Relaxed crystal structures

(CH6N3)(H2AsO4) (P21/c), relaxed in HSE06+D3:
{"group": "P2_1/c", "cell": {"a": 6.042, "b": 13.547, "c": 7.712, "beta": 91.8}, "sites": [["C", "4e", 0.1104, 0.1206, 0.046], ["H", "4e", 0.0978, 0.1508, 0.3009], ["H", "4e", 0.0949, 0.1032, 0.7872], ["H", "4e", 0.131, 0.6658, 0.6319], ["H", "4e", 0.1343, 0.6881, 0.3195], ["H", "4e", 0.2667, 0.5322, 0.0636], ["H", "4e", 0.3861, 0.0648, 0.1725], ["H", "4e", 0.3795, 0.0605, 0.9443], ["H", "4e", 0.4759, 0.2203, 0.356], ["As", "4e", 0.4591, 0.6329, 0.8936], ["O", "4e", 0.2222, 0.5841, 0.9775], ["O", "4e", 0.3696, 0.7225, 0.7628], ["O", "4e", 0.3884, 0.047, 0.6983], ["O", "4e", 0.3841, 0.177, 0.4332], ["N", "4e", 0.0104, 0.15, 0.1871], ["N", "4e", 0.0144, 0.1299, 0.8901], ["N", "4e", 0.3092, 0.079, 0.0574]]}

C2H4As4O4 (P21/m), relaxed in HSE06+D3:
{"group": "P2_1/m", "cell": {"a": 9.074, "b": 7.483, "c": 6.658, "beta": 124.79}, "sites": [["As", "2e", 0.4694, 0.25, 0.9692], ["As", "2e", 0.3265, 0.25, 0.3439], ["As", "4f", 0.1178, 0.4768, 0.8399], ["O", "4f", 0.312, 0.4331, 0.8404], ["O", "4f", 0.2028, 0.4388, 0.1552], ["C", "2e", 0.5203, 0.25, 0.2982], ["C", "2e", -0.0081, 0.25, 0.7069], ["H", "4f", 0.6022, 0.3679, 0.3911], ["H", "2e", 0.9374, 0.25, 0.5123], ["H", "2e", 0.8804, 0.25, 0.7259]]}

As4O6 (Fd-3m), relaxed in HSE06+D3:
{"group": "Fd-3m", "origin": 2, "cell": {"a": 10.901}, "sites": [["As", "32e", 0.2298, 0.2298, 0.2298], ["O", "48f", 0.301, 0.125, 0.125]]}

(CH4ON2)2(As4O6) (P42/nmc), relaxed in HSE06+D3:
{"group": "P4_2/nmc", "origin": 1, "cell": {"a": 9.328, "c": 9.06}, "sites": [["As", "8g", 0, 0.1729, 0.8749], ["O", "4c", 0, 0, 0.2117], ["O", "8f", 0.146, 0.146, 0], ["O", "4d", 0, 0.5, 0.038], ["C", "4d", 0, 0.5, 0.1753], ["N", "8g", 0, 0.3777, 0.2539], ["H", "8g", 0, 0.2846, 0.1989], ["H", "8g", 0, 0.3804, 0.3654]]}

(CH4ON2)2(As4O6) (P-4m2), relaxed in HSE06+D3:
{"group": "P-4m2", "cell": {"a": 8.243, "c": 7.095}, "sites": [["As", "4j", 0, 0.2003, 0.8485], ["O", "2e", 0, 0, 0.2596], ["O", "4h", 0.1677, 0.1677, 0], ["O", "2g", 0, 0.5, 0.0765], ["C", "2g", 0, 0.5, 0.25], ["N", "4j", 0, 0.3622, 0.3538], ["H", "4j", 0, 0.2536, 0.2903], ["H", "4j", 0, 0.3648, 0.4951]]}

(C2H5ON)(As4O6) (P-1), relaxed in HSE06+D3:
{"group": "P-1", "cell": {"a": 7.738, "b": 7.718, "c": 10.269, "alpha": 82.27, "beta": 96.46, "gamma": 120.75}, "sites": [["As", "2i", 0.6286, 0.2879, 0.1453], ["As", "2i", 0.2109, 0.2852, 0.1465], ["As", "2i", 0.2065, 0.8655, 0.1422], ["As", "2i", 0.3254, 0.1848, 0.8853], ["O", "2i", 0.4702, 0.3738, 0.1921], ["O", "2i", 0.4659, 0.0227, 0.1896], ["O", "2i", 0.1164, 0.0201, 0.1911], ["O", "2i", 0.5661, 0.2893, 0.97], ["O", "2i", 0.2153, 0.2872, 0.9728], ["O", "2i", 0.2124, 0.9354, 0.9692], ["O", "2i", 0.7795, 0.3028, 0.4143], ["C", "2i", 0.833, 0.1939, 0.4849], ["C", "2i", 0.7106, 0.9679, 0.4872], ["N", "2i", 0.0006, 0.2713, 0.5629], ["H", "2i", 0.0838, 0.424, 0.571], ["H", "2i", 0.0285, 0.1774, 0.6275], ["H", "2i", 0.7988, 0.8953, 0.5203], ["H", "2i", 0.6417, 0.9266, 0.3896], ["H", "2i", 0.5889, 0.9101, 0.5541]]}

(C2H5ON)(As4O6) (P-1), relaxed in r2SCAN+D4:
{"group": "P-1", "cell": {"a": 7.75, "b": 7.77, "c": 10.317, "alpha": 81.47, "beta": 97.9, "gamma": 120.72}, "sites": [["As", "2i", 0.6336, 0.2875, 0.1458], ["As", "2i", 0.2154, 0.2849, 0.1459], ["As", "2i", 0.2112, 0.8668, 0.1422], ["As", "2i", 0.3224, 0.1852, 0.8848], ["O", "2i", 0.4767, 0.3737, 0.1923], ["O", "2i", 0.4727, 0.0227, 0.1902], ["O", "2i", 0.1216, 0.0204, 0.1909], ["O", "2i", 0.5665, 0.2897, 0.9695], ["O", "2i", 0.214, 0.2878, 0.9715], ["O", "2i", 0.2115, 0.9358, 0.9685], ["O", "2i", 0.7765, 0.3013, 0.4144], ["C", "2i", 0.8325, 0.1939, 0.4872], ["C", "2i", 0.7108, 0.9687, 0.4921], ["N", "2i", 0.0028, 0.2731, 0.5654], ["H", "2i", 0.0854, 0.4253, 0.5721], ["H", "2i", 0.033, 0.181, 0.6314], ["H", "2i", 0.801, 0.8976, 0.5257], ["H", "2i", 0.6367, 0.9253, 0.3954], ["H", "2i", 0.5928, 0.9127, 0.5599]]}

(C4H4N2)(As4O6)2 (C2/m), relaxed in HSE06+D3:
{"group": "C2/m", "cell": {"a": 13.258, "b": 7.651, "c": 9.033, "beta": 88.54}, "sites": [["As", "4i", 0.3051, 0, 0.1602], ["As", "8j", 0.0951, 0.2101, 0.1598], ["As", "4i", 0.1693, 0, 0.8667], ["O", "8j", 0.2226, 0.1761, 0.2128], ["O", "4i", 0.0471, 0, 0.2148], ["O", "4i", 0.2849, 0, 0.9636], ["O", "8j", 0.1082, 0.1764, 0.9645], ["N", "4i", 0.3982, 0, 0.4661], ["C", "8j", 0.4492, 0.1476, 0.4831], ["H", "8j", 0.4083, 0.2691, 0.4688]]}

(C2H5ON)(As4O6) (C2), relaxed in HSE06+D3:
{"group": "C2", "cell": {"a": 13.56, "b": 7.825, "c": 10.149, "beta": 68.95}, "sites": [["As", "4c", 0.2613, 0.0022, 0.1548], ["As", "4c", 0.0543, 0.2057, 0.1556], ["As", "4c", 0.0562, 0.7946, 0.1554], ["As", "4c", 0.1979, 0, 0.8771], ["O", "4c", 0.167, 0.1725, 0.2063], ["O", "4c", 0.1678, 0.8285, 0.2073], ["O", "4c", 0.9958, -0.0013, 0.2048], ["O", "4c", 0.2889, 0.0002, 0.9692], ["O", "4c", 0.1158, 0.1724, 0.9691], ["O", "4c", 0.1166, 0.8245, 0.9696], ["O", "4c", 0.3305, 0.7472, 0.3764], ["C", "4c", 0.2982, 0.8731, 0.4529], ["C", "4c", 0.3709, -0.0289, 0.5064], ["N", "4c", 0.1992, 0.9289, 0.4902], ["H", "4c", 0.1508, 0.8696, 0.4493], ["H", "4c", 0.1746, 0.0362, 0.5497], ["H", "4c", 0.3318, 0.0769, 0.5744], ["H", "4c", 0.4365, 0.0177, 0.4153], ["H", "4c", 0.4024, 0.883, 0.5643]]}

(C2H5ON)(As4O6) (P-1), relaxed in HSE06+D3:
{"group": "P-1", "cell": {"a": 7.5, "b": 7.859, "c": 9.984, "alpha": 90.53, "beta": 86.89, "gamma": 120.41}, "sites": [["As", "2i", 0.612, 0.307, 0.1492], ["As", "2i", 0.1788, 0.2984, 0.1505], ["As", "2i", 0.1857, 0.8908, 0.1493], ["As", "2i", 0.3499, 0.176, 0.8853], ["O", "2i", 0.4393, 0.3944, 0.1967], ["O", "2i", 0.445, 0.0537, 0.1938], ["O", "2i", 0.0809, 0.0453, 0.2005], ["O", "2i", 0.5852, 0.2928, 0.9713], ["O", "2i", 0.2179, 0.2835, 0.9738], ["O", "2i", 0.2221, 0.9429, 0.9727], ["O", "2i", 0.2863, 0.7715, 0.4285], ["C", "2i", 0.1787, 0.8218, 0.4962], ["C", "2i", 0.9466, 0.7049, 0.4953], ["N", "2i", 0.2607, -0.0198, 0.5732], ["H", "2i", 0.4177, 0.0655, 0.5783], ["H", "2i", 0.1676, 0.0132, 0.6298], ["H", "2i", 0.8724, 0.7814, 0.5408], ["H", "2i", 0.8876, 0.5633, 0.5476], ["H", "2i", 0.9021, 0.6706, 0.3921]]}
